Relaxed structures: Ia-3 Lu2O3(110) on P-3m1 Pr2O3(0001)

2 cells of Lu2O3(110) on 11 of Pr2O3(0001), with [001] along [5-4-10]; the film is strained by +1.6% and −4.7% in the plane and +1.4% along its normal. The learned potential PET-MAD placed the film on the substrate, for up to three pairs of terminations. DFT then relaxed up to 6 Å on each side of the interface, with the rest of the substrate held and the rest of the film rigid, and the same atoms of each slab alone.

The interface (80 Lu, 219 O and 66 Pr atoms), relaxed in r2SCAN+rVV10:
365
Lattice="-1.9409 10.0852 0 -13.5862 -3.3617 0 0 0 50.4" pbc="T T F"
O -13.587 -1.123 7.395
O -9.705 -1.123 7.395
O -5.823 -1.123 7.395
O -11.646 2.239 7.395
O -7.764 2.239 7.395
O -3.883 2.239 7.395
O -13.587 5.6 7.395
O -9.705 5.6 7.395
O -5.823 5.6 7.395
O -1.942 5.6 7.395
O -3.883 8.962 7.395
Pr -11.647 -2.245 8.051
Pr -13.588 1.116 8.051
Pr -9.706 1.116 8.051
Pr -5.825 1.116 8.051
Pr -1.943 1.116 8.051
Pr -11.647 4.478 8.051
Pr -7.766 4.478 8.051
Pr -3.884 4.478 8.051
Pr -9.706 7.84 8.051
Pr -5.825 7.84 8.051
Pr -1.943 7.84 8.051
O -13.583 -3.355 9.605
O -11.642 0.006 9.605
O -7.761 0.006 9.605
O -3.879 0.006 9.605
O -13.583 3.368 9.605
O -9.701 3.368 9.605
O -5.82 3.368 9.605
O -1.938 3.368 9.605
O -11.642 6.73 9.605
O -7.761 6.73 9.605
O -3.879 6.73 9.605
Pr -13.589 -1.122 11.119
Pr -9.707 -1.122 11.119
Pr -5.825 -1.122 11.119
Pr -11.648 2.239 11.119
Pr -7.766 2.239 11.119
Pr -3.884 2.239 11.119
Pr -13.588 5.601 11.119
Pr -9.707 5.601 11.119
Pr -5.825 5.601 11.119
Pr -1.943 5.601 11.119
Pr -3.884 8.963 11.119
O -11.643 -2.24 11.802
O -13.584 1.121 11.802
O -9.703 1.121 11.802
O -5.821 1.121 11.802
O -1.939 1.121 11.802
O -11.643 4.483 11.802
O -7.762 4.483 11.802
O -3.88 4.483 11.802
O -9.703 7.845 11.802
O -5.821 7.845 11.802
O -1.939 7.845 11.802
O -13.586 -1.121 13.593
O -9.704 -1.121 13.593
O -5.823 -1.121 13.593
O -11.645 2.241 13.593
O -7.764 2.241 13.593
O -3.882 2.241 13.593
O -13.586 5.603 13.593
O -9.704 5.603 13.593
O -5.823 5.603 13.593
O -1.941 5.603 13.593
O -3.882 8.965 13.593
Pr -11.645 -2.241 14.242
Pr -13.586 1.121 14.242
Pr -9.704 1.121 14.242
Pr -5.823 1.121 14.242
Pr -1.941 1.121 14.242
Pr -11.645 4.482 14.242
Pr -7.764 4.482 14.242
Pr -3.882 4.482 14.242
Pr -9.704 7.844 14.242
Pr -5.823 7.844 14.242
Pr -1.941 7.844 14.242
O -11.645 0 15.73
O -7.764 0 15.73
O -3.882 0 15.73
O 0 0 15.73
O -13.586 3.362 15.73
O -9.704 3.362 15.73
O -5.823 3.362 15.73
O -1.941 3.362 15.73
O -11.645 6.723 15.73
O -7.764 6.723 15.73
O -3.882 6.723 15.73
Pr -13.586 -1.121 17.217
Pr -9.704 -1.121 17.217
Pr -5.823 -1.121 17.217
Pr -11.645 2.241 17.217
Pr -7.764 2.241 17.217
Pr -3.882 2.241 17.217
Pr -13.586 5.603 17.217
Pr -9.704 5.603 17.217
Pr -5.823 5.603 17.217
Pr -1.941 5.603 17.217
Pr -3.882 8.965 17.217
O -11.645 -2.241 17.866
O -13.586 1.121 17.866
O -9.704 1.121 17.866
O -5.823 1.121 17.866
O -1.941 1.121 17.866
O -11.645 4.482 17.866
O -7.764 4.482 17.866
O -3.882 4.482 17.866
O -9.704 7.844 17.866
O -5.823 7.844 17.866
O -1.941 7.844 17.866
O -9.633 -1.176 19.602
O -5.759 -1.16 19.612
O -3.915 2.322 19.643
O -1.906 5.615 19.609
O -13.632 5.669 19.564
O -3.911 9.049 19.596
O -7.697 2.137 19.719
O -11.624 2.207 19.731
O -5.867 5.626 19.662
O -13.555 -1.022 19.836
O -9.838 5.446 19.793
Pr -7.733 4.416 20.228
Pr -11.88 4.453 20.247
Pr -11.585 -2.204 20.308
Pr -13.608 1.201 20.348
Pr -2.016 1.161 20.293
Pr -3.886 4.605 20.314
Pr -9.6 7.815 20.262
Pr -2.032 7.878 20.273
Pr -9.649 1.028 20.358
Pr -5.705 1.009 20.383
Pr -5.736 7.897 20.44
O -3.66 0.147 21.599
O -3.75 6.764 21.612
O -8.069 6.365 21.706
O -13.935 3.807 21.8
O -7.486 -0.461 21.855
O -11.909 6.628 21.936
O -13.483 -3.197 21.95
O -11.098 -0.275 22.001
O -5.913 3.532 22.043
O -2.251 3.641 22.037
O -9.558 2.953 22.066
O -13.265 1.248 22.787
Pr -10.008 5.297 22.804
O -6.081 7.951 23.051
Pr -13.51 -1.019 23.206
Pr -6.405 5.721 23.348
Pr -1.645 5.777 23.259
Pr -13.871 5.759 23.367
Pr -9.608 -1.529 23.529
Pr -7.535 2.403 23.52
Pr -3.899 2.846 23.541
Pr -4.158 9.107 23.473
Pr -11.172 1.86 23.578
Pr -6.155 -1.276 23.661
O -5.446 1.083 23.94
O -11.827 4.139 23.89
O -8.92 0.676 24.017
O -2.199 7.955 23.959
O -1.923 1.334 24.109
O -9.703 7.122 24.142
O -8.305 4.485 24.247
O -11.744 -2.022 24.335
O -4.525 4.973 24.39
O -14.16 2.752 25.539
O -13.583 -0.183 25.555
O -7.176 6.741 25.654
O -4.348 8.177 25.788
O -10.725 1.341 25.87
Lu -12.555 4.3 25.92
O -6.622 -0.606 25.98
Lu -5.313 1.134 26.033
O -7.082 2.199 26.015
O -3.701 2.551 26.045
Lu -9.069 5.648 25.959
O -9.553 -1.311 26.074
Lu -8.53 0.492 26.105
Lu -1.643 2.015 26.125
Lu -2.26 7.431 26.066
O -14.225 5.503 26.2
Lu -11.621 -0.741 26.262
O -11.163 5.782 26.275
Lu -5.181 6.143 26.294
O -3.106 5.615 26.735
Lu -13.816 1.522 27.384
O -9.168 3.968 27.428
O -1.231 0.552 27.497
Lu -7.684 8.211 27.5
O -4.468 -0.007 27.624
O -12.395 3.261 27.689
O -5.71 4.476 27.652
Lu -11.361 7.322 27.696
O -11.507 -2.217 27.763
Lu -3.627 3.935 27.84
Lu -4.539 8.991 27.842
Lu -10.558 2.213 27.872
O -1.57 3.276 27.906
O -9.19 6.776 27.872
Lu -7.326 3.068 28.029
O -12.013 0.499 28.079
O -8.692 1.215 28.118
Lu -14.883 6.359 28.114
O -5.829 7.274 28.115
O -2.674 8.021 28.119
Lu -9.487 5.139 29.332
O -9.486 -1.331 29.442
Lu -1.666 1.742 29.431
O -6.295 -1.017 29.47
O -14.143 2.323 29.464
O -3.722 5.362 29.516
O -11.505 5.922 29.503
Lu -11.612 -1.004 29.625
O -3.723 2.524 29.576
Lu -5.812 5.705 29.628
Lu -4.792 0.631 29.691
O -6.53 1.844 29.688
Lu -12.584 3.983 29.702
O -13.315 -2.326 29.804
O -2.723 -0.124 29.843
O -10.518 3.239 29.833
O -7.546 4.405 29.769
O -14.267 5.187 29.813
Lu -8.056 0.199 29.91
Lu -2.268 6.912 29.903
O -11.871 0.507 31.142
O -6.048 7.23 31.142
O -1.453 2.933 31.202
Lu -3.42 3.966 31.19
O -9.217 6.295 31.202
Lu -11.183 7.328 31.19
O -8.669 1.619 31.439
O -2.846 8.342 31.439
O -11.227 -2.173 31.511
Lu -13.829 1.404 31.472
Lu -7.039 3.086 31.474
O -5.404 4.551 31.511
Lu -14.803 6.448 31.474
Lu -8.006 8.127 31.472
O -4.86 -0.123 31.744
O -12.623 3.238 31.744
O -8.021 -1.058 31.804
Lu -10.655 2.206 31.757
O -2.198 5.666 31.804
Lu -4.832 8.93 31.757
Lu -11.808 -0.763 33.044
Lu -5.986 5.96 33.044
O -3.583 2.966 33.134
O -11.347 6.327 33.134
O -13.377 -2.373 33.192
O -6.551 1.784 33.159
O -7.554 4.35 33.192
O -14.315 5.145 33.159
Lu -8.256 0.456 33.326
Lu -1.511 2.191 33.287
Lu -9.275 5.553 33.287
Lu -2.433 7.18 33.326
O -2.551 0.271 33.411
O -13.546 0.455 33.446
O -10.315 3.633 33.411
O -7.723 7.178 33.446
O -10.379 0.793 33.505
O -4.556 7.517 33.505
Lu -4.621 1.068 33.569
Lu -12.384 4.43 33.569
O -8.093 -1.111 34.819
O -2.271 5.612 34.819
O -11.332 -1.706 34.931
Lu -6.867 3.189 34.894
O -5.509 5.017 34.931
Lu -14.631 6.55 34.894
O -4.767 -0.539 35.028
O -12.53 2.822 35.028
Lu -10.433 2.245 35.144
Lu -3.644 3.926 35.145
Lu -11.408 7.288 35.145
Lu -4.611 8.968 35.144
O -8.336 1.666 35.261
O -2.513 8.39 35.261
Lu -14.004 1.3 35.394
O -1.777 2.837 35.357
O -9.541 6.199 35.357
Lu -8.181 8.024 35.394
O -5.013 2.239 35.468
O -12.777 5.601 35.468
Lu -8.485 0.06 36.718
Lu -2.662 6.783 36.718
O -13.144 -2.686 36.843
O -2.727 0.336 36.785
O -10.49 3.698 36.785
O -7.322 4.038 36.843
O -10.552 0.859 36.878
O -4.729 7.582 36.878
Lu -11.593 -1.06 37.002
Lu -4.85 0.671 36.963
Lu -12.614 4.032 36.963
Lu -5.771 5.664 37.002
O -6.556 -0.654 37.13
O -13.314 0.144 37.097
O -14.319 2.708 37.13
O -7.491 6.867 37.097
O -9.521 -1.838 37.155
Lu -1.297 1.893 37.243
O -3.698 4.885 37.155
Lu -9.06 5.254 37.243
O -5.069 2.203 38.47
O -12.832 5.565 38.47
O -8.253 1.239 38.552
Lu -10.204 2.279 38.554
O -2.43 7.962 38.552
Lu -4.381 9.002 38.554
Lu -13.814 1.382 38.832
Lu -7.041 3.096 38.811
O -1.869 3.3 38.81
Lu -14.804 6.457 38.811
O -9.632 6.662 38.81
Lu -7.991 8.105 38.832
O -4.433 -0.491 38.856
O -12.197 2.87 38.856
O -11.658 -1.785 39.127
Lu -3.872 3.893 39.09
O -5.835 4.938 39.127
Lu -11.636 7.255 39.09
O -1.234 0.64 39.188
O -8.998 4.001 39.188
Lu -5.012 0.87 40.429
Lu -12.775 4.231 40.429
O -6.587 -0.711 40.517
O -10.381 1.249 40.493
O -14.35 2.651 40.517
O -4.558 7.972 40.493
O -13.343 0.101 40.582
O -7.52 6.824 40.582
Lu -8.312 0.476 40.682
Lu -2.489 7.199 40.682
O -9.399 -1.438 40.84
O -6.757 2.134 40.762
Lu -1.456 2.146 40.812
O -3.577 5.285 40.84
O -14.52 5.496 40.762
Lu -9.22 5.507 40.812
O -3.597 2.478 40.875
O -11.361 5.84 40.875
Lu -11.461 -0.675 41.16
Lu -5.638 6.049 41.16
O -1.255 0.538 42.19
Lu -13.591 1.499 42.242
O -9.018 3.9 42.19
Lu -7.768 8.222 42.242
O -4.525 -0.046 42.266
O -12.289 3.316 42.266
Lu -10.451 2.202 42.414
Lu -3.64 3.881 42.386
Lu -11.403 7.242 42.386
Lu -4.628 8.926 42.414
O -11.517 -2.383 42.588
Lu -7.286 2.927 42.597
O -5.695 4.341 42.588
Lu -15.049 6.289 42.597
O -8.5 1.171 42.716
O -1.634 3.614 42.674
O -9.398 6.975 42.674
O -2.677 7.895 42.716
O -11.785 0.621 42.827
O -5.962 7.344 42.827

The strained slab of Ia-3 Lu2O3(110) alone (80 Lu and 120 O atoms), relaxed in r2SCAN+rVV10:
200
Lattice="-1.9409 10.0852 0 -13.5862 -3.3617 0 0 0 30.24" pbc="T T F"
O -6.471 -0.572 6.68
O -13.319 -0.093 6.661
Lu -5.074 1.002 6.739
O -10.27 1.367 6.719
O -14.235 2.79 6.68
Lu -12.838 4.363 6.739
O -7.497 6.63 6.661
O -4.447 8.091 6.719
O -3.492 2.413 6.902
O -11.256 5.774 6.902
Lu -8.285 0.551 6.95
Lu -1.434 2.176 7.014
Lu -9.198 5.538 7.014
Lu -2.462 7.274 6.95
O -6.714 2.133 7.051
O -14.478 5.494 7.051
O -9.327 -1.24 7.165
Lu -11.331 -0.462 7.171
O -3.504 5.484 7.165
Lu -5.509 6.261 7.171
O -1.281 0.596 8.323
Lu -13.656 1.521 8.269
O -9.044 3.958 8.323
Lu -7.833 8.244 8.269
O -11.557 -2.179 8.546
O -4.518 0.018 8.466
O -12.281 3.38 8.466
Lu -3.677 3.94 8.547
O -5.735 4.544 8.546
Lu -11.44 7.302 8.547
Lu -10.418 2.281 8.656
O -1.553 3.353 8.734
O -9.317 6.715 8.734
Lu -4.595 9.005 8.656
O -8.567 1.214 8.942
Lu -7.189 3.024 8.932
Lu -14.952 6.385 8.932
O -2.745 7.937 8.942
O -11.783 0.597 8.965
O -5.96 7.321 8.965
O -9.502 -1.359 10.291
O -6.327 -1.023 10.308
Lu -1.701 1.763 10.261
O -14.091 2.338 10.308
Lu -9.464 5.125 10.261
O -3.679 5.364 10.291
O -3.739 2.541 10.386
O -11.503 5.903 10.386
Lu -11.609 -1.005 10.473
Lu -4.8 0.629 10.528
Lu -12.563 3.991 10.528
Lu -5.787 5.718 10.473
O -13.337 -2.305 10.648
O -6.513 1.833 10.617
O -7.514 4.418 10.648
O -14.277 5.195 10.617
O -2.723 -0.114 10.682
O -10.487 3.248 10.682
Lu -8.066 0.19 10.756
Lu -2.243 6.914 10.756
O -11.867 0.513 11.985
O -1.449 2.939 12.045
Lu -3.415 3.972 12.033
O -9.212 6.301 12.045
O -6.044 7.236 11.985
Lu -11.179 7.334 12.033
Lu -13.825 1.41 12.315
O -8.665 1.625 12.282
Lu -7.035 3.092 12.317
Lu -14.798 6.454 12.317
Lu -8.002 8.133 12.315
O -2.842 8.348 12.282
O -11.223 -2.167 12.354
O -5.4 4.557 12.354
O -8.017 -1.052 12.647
O -4.856 -0.118 12.587
Lu -10.65 2.212 12.6
O -12.619 3.244 12.587
O -2.194 5.671 12.647
Lu -4.828 8.936 12.6
Lu -11.804 -0.757 13.887
Lu -5.981 5.966 13.887
O -13.373 -2.368 14.035
O -6.547 1.789 14.002
O -3.579 2.972 13.977
O -7.55 4.356 14.035
O -14.311 5.151 14.002
O -11.342 6.333 13.977
Lu -1.507 2.197 14.13
Lu -9.271 5.558 14.13
Lu -8.252 0.462 14.169
Lu -2.429 7.186 14.169
O -2.547 0.277 14.255
O -13.541 0.461 14.288
O -10.375 0.799 14.348
O -10.311 3.639 14.255
O -7.719 7.184 14.288
O -4.552 7.522 14.348
Lu -4.617 1.074 14.412
Lu -12.38 4.435 14.412
O -8.089 -1.105 15.662
Lu -6.863 3.195 15.737
O -2.266 5.618 15.662
Lu -14.627 6.556 15.737
O -11.327 -1.701 15.774
O -5.505 5.023 15.774
O -4.762 -0.534 15.871
O -12.526 2.828 15.871
Lu -10.429 2.25 15.987
Lu -3.64 3.932 15.988
Lu -11.403 7.294 15.988
Lu -4.606 8.974 15.987
O -8.332 1.672 16.103
O -2.509 8.396 16.103
Lu -14 1.306 16.237
O -1.773 2.843 16.2
O -9.537 6.205 16.2
Lu -8.177 8.03 16.237
O -5.009 2.245 16.311
O -12.773 5.607 16.311
Lu -8.481 0.066 17.561
O -2.723 0.342 17.628
O -10.486 3.704 17.628
Lu -2.658 6.789 17.561
O -13.14 -2.68 17.686
O -10.547 0.864 17.721
O -7.317 4.043 17.686
O -4.725 7.588 17.721
Lu -11.589 -1.054 17.845
Lu -4.846 0.676 17.805
Lu -12.61 4.038 17.805
Lu -5.766 5.67 17.845
O -13.31 0.15 17.94
O -7.487 6.873 17.94
O -9.516 -1.832 17.998
O -6.551 -0.648 17.973
O -14.315 2.714 17.973
O -3.694 4.891 17.998
Lu -1.292 1.899 18.086
Lu -9.056 5.26 18.086
O -5.065 2.209 19.313
O -12.828 5.571 19.313
O -8.249 1.245 19.395
Lu -10.199 2.285 19.397
O -2.426 7.968 19.395
Lu -4.377 9.008 19.397
O -4.429 -0.486 19.699
Lu -13.81 1.388 19.675
O -12.193 2.876 19.699
Lu -7.036 3.101 19.654
O -1.864 3.306 19.653
Lu -14.8 6.463 19.654
O -9.628 6.668 19.653
Lu -7.987 8.111 19.675
Lu -3.868 3.899 19.933
Lu -11.632 7.261 19.933
O -11.653 -1.779 19.97
O -1.23 0.645 20.031
O -8.994 4.007 20.031
O -5.831 4.944 19.97
Lu -5.008 0.875 21.273
O -10.377 1.255 21.336
Lu -12.771 4.237 21.273
O -4.554 7.978 21.336
O -6.582 -0.705 21.36
O -13.338 0.106 21.425
O -14.346 2.656 21.36
O -7.516 6.83 21.425
Lu -8.308 0.481 21.525
Lu -2.485 7.205 21.525
O -6.752 2.14 21.605
O -14.516 5.502 21.605
O -9.395 -1.432 21.683
Lu -1.452 2.151 21.655
O -3.593 2.484 21.718
O -3.573 5.291 21.683
Lu -9.216 5.513 21.655
O -11.357 5.845 21.718
Lu -11.456 -0.669 22.003
Lu -5.634 6.055 22.003
O -1.25 0.544 23.033
O -9.014 3.906 23.033
O -4.521 -0.04 23.109
Lu -13.586 1.505 23.085
O -12.285 3.322 23.109
Lu -7.764 8.228 23.085
Lu -3.636 3.887 23.229
Lu -11.399 7.248 23.229
Lu -10.447 2.208 23.257
Lu -4.624 8.932 23.257
O -11.513 -2.377 23.431
Lu -7.282 2.933 23.44
O -5.691 4.346 23.431
Lu -15.045 6.294 23.44
O -1.63 3.619 23.517
O -9.393 6.981 23.517
O -8.496 1.177 23.559
O -2.673 7.9 23.559
O -11.781 0.627 23.671
O -5.958 7.35 23.671

The interface (80 Lu, 219 O and 66 Pr atoms), relaxed in r2SCAN+rVV10:
365
Lattice="-1.9409 10.0852 0 -13.5862 -3.3617 0 0 0 50.4" pbc="T T F"
O -13.587 -1.123 7.424
O -9.705 -1.123 7.424
O -5.823 -1.123 7.424
O -11.646 2.239 7.424
O -7.764 2.239 7.424
O -3.883 2.239 7.424
O -13.587 5.6 7.424
O -9.705 5.6 7.424
O -5.823 5.6 7.424
O -1.942 5.6 7.424
O -3.883 8.962 7.424
Pr -11.647 -2.245 8.081
Pr -13.588 1.116 8.081
Pr -9.706 1.116 8.081
Pr -5.825 1.116 8.081
Pr -1.943 1.116 8.081
Pr -11.647 4.478 8.081
Pr -7.766 4.478 8.081
Pr -3.884 4.478 8.081
Pr -9.706 7.84 8.081
Pr -5.825 7.84 8.081
Pr -1.943 7.84 8.081
O -13.583 -3.355 9.634
O -11.642 0.006 9.634
O -7.761 0.006 9.634
O -3.879 0.006 9.634
O -13.583 3.368 9.634
O -9.701 3.368 9.634
O -5.82 3.368 9.634
O -1.938 3.368 9.634
O -11.642 6.73 9.634
O -7.761 6.73 9.634
O -3.879 6.73 9.634
Pr -13.589 -1.122 11.149
Pr -9.707 -1.122 11.149
Pr -5.825 -1.122 11.149
Pr -11.648 2.239 11.149
Pr -7.766 2.239 11.149
Pr -3.884 2.239 11.149
Pr -13.588 5.601 11.149
Pr -9.707 5.601 11.149
Pr -5.825 5.601 11.149
Pr -1.943 5.601 11.149
Pr -3.884 8.963 11.149
O -11.643 -2.24 11.832
O -13.584 1.121 11.832
O -9.703 1.121 11.832
O -5.821 1.121 11.832
O -1.939 1.121 11.832
O -11.643 4.483 11.832
O -7.762 4.483 11.832
O -3.88 4.483 11.832
O -9.703 7.845 11.832
O -5.821 7.845 11.832
O -1.939 7.845 11.832
O -13.586 -1.121 13.623
O -9.704 -1.121 13.623
O -5.823 -1.121 13.623
O -11.645 2.241 13.623
O -7.764 2.241 13.623
O -3.882 2.241 13.623
O -13.586 5.603 13.623
O -9.704 5.603 13.623
O -5.823 5.603 13.623
O -1.941 5.603 13.623
O -3.882 8.965 13.623
Pr -11.645 -2.241 14.272
Pr -13.586 1.121 14.272
Pr -9.704 1.121 14.272
Pr -5.823 1.121 14.272
Pr -1.941 1.121 14.272
Pr -11.645 4.482 14.272
Pr -7.764 4.482 14.272
Pr -3.882 4.482 14.272
Pr -9.704 7.844 14.272
Pr -5.823 7.844 14.272
Pr -1.941 7.844 14.272
O -11.645 0 15.759
O -7.764 0 15.759
O -3.882 0 15.759
O 0 0 15.759
O -13.586 3.362 15.759
O -9.704 3.362 15.759
O -5.823 3.362 15.759
O -1.941 3.362 15.759
O -11.645 6.723 15.759
O -7.764 6.723 15.759
O -3.882 6.723 15.759
Pr -13.586 -1.121 17.247
Pr -9.704 -1.121 17.247
Pr -5.823 -1.121 17.247
Pr -11.645 2.241 17.247
Pr -7.764 2.241 17.247
Pr -3.882 2.241 17.247
Pr -13.586 5.603 17.247
Pr -9.704 5.603 17.247
Pr -5.823 5.603 17.247
Pr -1.941 5.603 17.247
Pr -3.882 8.965 17.247
O -11.645 -2.241 17.896
O -13.586 1.121 17.896
O -9.704 1.121 17.896
O -5.823 1.121 17.896
O -1.941 1.121 17.896
O -11.645 4.482 17.896
O -7.764 4.482 17.896
O -3.882 4.482 17.896
O -9.704 7.844 17.896
O -5.823 7.844 17.896
O -1.941 7.844 17.896
O -3.819 2.286 19.634
O -13.473 5.626 19.623
O -9.685 5.618 19.649
O -1.969 5.618 19.595
O -5.871 5.702 19.575
O -9.758 -1.251 19.7
O -13.566 -1.113 19.743
O -3.767 9.03 19.655
O -11.741 2.103 19.807
O -7.812 2.196 19.8
O -5.873 -1.129 19.895
Pr -9.735 1.009 20.259
Pr -13.794 1.111 20.333
Pr -5.691 1.225 20.342
Pr -11.578 4.441 20.331
Pr -3.993 4.548 20.336
Pr -7.683 4.574 20.337
Pr -1.837 7.848 20.295
Pr -5.708 7.879 20.311
Pr -1.963 1.154 20.357
Pr -9.756 7.795 20.369
Pr -11.736 -2.3 20.454
O -5.899 3.444 21.482
O -3.666 -0.051 21.612
O -13.541 3.381 21.81
O -3.748 6.948 21.801
O -8.16 -0.13 21.905
O -9.861 3.141 21.851
O -2.416 3.833 21.899
O -15.062 6.319 21.888
O -7.469 6.701 21.965
O -11.392 6.023 22.187
O -11.694 -0.232 22.293
Pr -7.787 2.158 22.787
Pr -5.683 -1.107 22.943
Pr -11.905 2.049 22.942
O -5.721 1.155 22.978
O -1.5 1.416 22.975
Pr -3.688 9.203 23.081
Pr -3.665 2.331 23.372
Pr -13.418 5.334 23.435
Pr -2.405 5.746 23.473
Pr -9.468 -0.867 23.818
Pr -9.921 5.049 23.928
O -14.018 1.31 23.991
O -7.724 4.143 24.002
Pr -6.195 5.906 23.964
O -5.634 8.285 24.011
Pr -13.253 -1.028 24.096
O -4.335 4.522 24.066
O -11.168 -2.467 24.19
O -7.384 -1.816 24.223
O -2.04 8.05 24.255
O -9.572 1.409 24.373
O -11.667 3.643 24.479
O -2.313 2.921 25.595
O -1.927 -0.034 25.679
O -5.46 2.122 25.812
O -10.502 6.267 25.803
O -12.471 0.638 25.915
O -13.46 5.315 25.925
Lu -7.376 3.176 25.951
O -7.116 7.318 25.97
Lu -1.885 9.366 25.983
Lu -10.867 2.173 26.069
Lu -5.497 8.727 26.13
O -9.373 3.749 26.188
Lu -4.187 3.927 26.184
O -2.855 5.641 26.208
Lu -12.435 7.165 26.237
Lu -0.957 4.578 26.256
Lu -9.162 7.882 26.301
O -12.713 -2.165 26.424
O -9.206 -1.171 26.376
O -6.148 4.789 26.359
Lu -2.228 1.58 27.386
Lu -10.177 5.022 27.645
O -3.833 0 27.711
O -7.623 1.98 27.718
O -4.845 7.455 27.653
Lu -12.325 -0.509 27.819
O -10.603 0.856 27.769
Lu -5.558 1.224 27.801
O -11.612 3.351 27.765
O -1.904 8.573 27.841
O -6.663 -0.707 27.896
O -0.845 3.2 27.947
Lu -13.367 4.49 27.918
Lu -6.632 6.22 27.861
O -14.389 2.6 28.002
O -3.913 2.785 28.034
Lu -8.704 0.081 28.12
O -11.943 6.172 28.097
O -8.742 6.545 28.077
Lu -2.891 6.697 28.106
O -6.362 4.63 29.341
O -12.186 -2.088 29.357
O -1.809 0.677 29.418
Lu -10.928 2.19 29.462
O -9.577 4.018 29.498
Lu -5.106 8.93 29.452
O -8.851 -1.529 29.586
O -3.022 5.161 29.588
Lu -7.723 2.932 29.709
Lu -0.931 4.584 29.685
Lu -8.709 8.003 29.689
Lu -1.916 9.665 29.733
O -12.436 0.667 29.793
O -6.619 7.422 29.785
O -5.844 1.85 29.898
Lu -4.505 3.657 29.947
O -9.067 1.246 30.036
O -13.668 5.218 29.966
Lu -12.298 7.05 29.985
O -3.317 7.954 30.031
Lu -12.563 -0.929 31.264
O -6.805 -0.652 31.33
O -14.568 2.71 31.33
Lu -6.74 5.795 31.264
O -3.636 -0.313 31.389
O -11.399 3.049 31.389
O -1.043 3.232 31.424
O -8.807 6.593 31.424
Lu -8.928 -0.318 31.508
Lu -2.085 1.314 31.547
Lu -9.848 4.675 31.547
Lu -3.105 6.405 31.508
O -3.806 2.517 31.642
O -11.569 5.879 31.642
O -13.599 -2.827 31.701
O -10.633 -1.642 31.675
O -7.776 3.897 31.701
O -4.811 5.081 31.675
Lu -5.375 0.904 31.789
Lu -13.138 4.266 31.789
O -9.156 1.199 33.029
O -3.333 7.922 33.029
O -12.324 0.264 33.089
Lu -14.291 1.297 33.077
O -6.501 6.987 33.089
Lu -8.468 8.02 33.077
O -5.954 2.311 33.326
O -13.717 5.673 33.326
O -8.512 -1.48 33.398
Lu -11.114 2.096 33.359
Lu -4.324 3.778 33.361
O -2.689 5.243 33.398
Lu -12.087 7.14 33.361
Lu -5.291 8.819 33.359
O -2.144 0.569 33.631
Lu -7.939 2.899 33.644
O -9.908 3.93 33.631
Lu -2.117 9.622 33.644
O -5.306 -0.366 33.691
O -13.069 2.996 33.691
Lu -9.093 -0.071 34.932
Lu -3.27 6.652 34.932
O -3.836 2.476 35.046
O -0.868 3.658 35.021
O -11.6 5.838 35.046
O -8.631 7.02 35.021
O -10.662 -1.681 35.079
O -4.839 5.042 35.079
Lu -12.382 -0.479 35.174
Lu -5.541 1.149 35.213
Lu -13.304 4.51 35.213
Lu -6.56 6.245 35.174
O -13.422 -2.398 35.299
O -10.83 1.147 35.333
O -7.6 4.325 35.299
O -5.008 7.871 35.333
O -7.664 1.485 35.392
O -1.841 8.209 35.392
Lu -1.906 1.76 35.456
Lu -9.669 5.122 35.456
O -5.378 -0.419 36.706
O -13.142 2.943 36.706
O -8.616 -1.014 36.818
Lu -4.152 3.881 36.781
O -2.794 5.709 36.818
Lu -11.916 7.243 36.781
O -2.051 0.153 36.916
O -9.815 3.514 36.916
Lu -7.718 2.937 37.031
Lu -0.929 4.619 37.032
Lu -8.692 7.98 37.032
Lu -1.895 9.66 37.031
O -5.621 2.359 37.148
O -13.384 5.72 37.148
O -12.648 0.168 37.244
O -6.825 6.891 37.244
Lu -11.289 1.993 37.281
Lu -5.466 8.716 37.281
O -2.298 2.931 37.355
O -10.062 6.293 37.355
Lu -5.769 0.721 38.622
Lu -13.533 4.083 38.622
O -13.606 -2.302 38.661
O -10.454 -1.979 38.722
O -7.783 4.421 38.661
O -4.632 4.744 38.722
O -7.843 1.544 38.757
O -2.02 8.268 38.757
Lu -8.881 -0.371 38.891
Lu -2.159 1.365 38.87
Lu -9.922 4.726 38.87
Lu -3.059 6.352 38.891
O -10.608 0.844 39.017
O -4.785 7.568 39.017
O -6.813 -1.184 39.091
Lu -12.168 -0.743 39.127
O -3.838 0.01 39.062
O -14.577 2.178 39.091
O -11.601 3.372 39.062
Lu -6.345 5.98 39.127
O -5.543 1.971 40.391
O -2.407 2.901 40.406
Lu -7.527 2.993 40.407
O -13.307 5.333 40.391
O -10.17 6.263 40.406
Lu -15.291 6.354 40.407
O -12.727 0.645 40.745
Lu -4.345 3.802 40.745
Lu -12.108 7.164 40.745
O -6.905 7.368 40.745
O -1.72 0.266 40.751
O -9.483 3.628 40.751
Lu -11.07 2.13 40.904
Lu -5.247 8.853 40.904
O -8.957 -1.061 40.994
O -3.135 5.662 40.994
O -12.122 -2.036 41.069
O -6.299 4.687 41.069
Lu -1.142 4.597 41.158
Lu -8.905 7.959 41.158
Lu -2.402 1.725 42.246
Lu -10.166 5.087 42.246
O -7.708 1.963 42.282
O -1.885 8.686 42.282
O -3.849 0.142 42.381
Lu -5.591 1.251 42.42
O -11.613 3.504 42.381
Lu -13.354 4.612 42.42
Lu -12.376 -0.524 42.459
Lu -6.553 6.2 42.459
O -6.718 -0.615 42.621
O -14.482 2.746 42.621
Lu -8.663 0.201 42.66
O -10.7 0.69 42.651
O -4.165 2.898 42.675
O -11.928 6.26 42.675
Lu -2.84 6.924 42.66
O -4.877 7.414 42.651
O -0.807 3.006 42.787
O -8.571 6.368 42.787
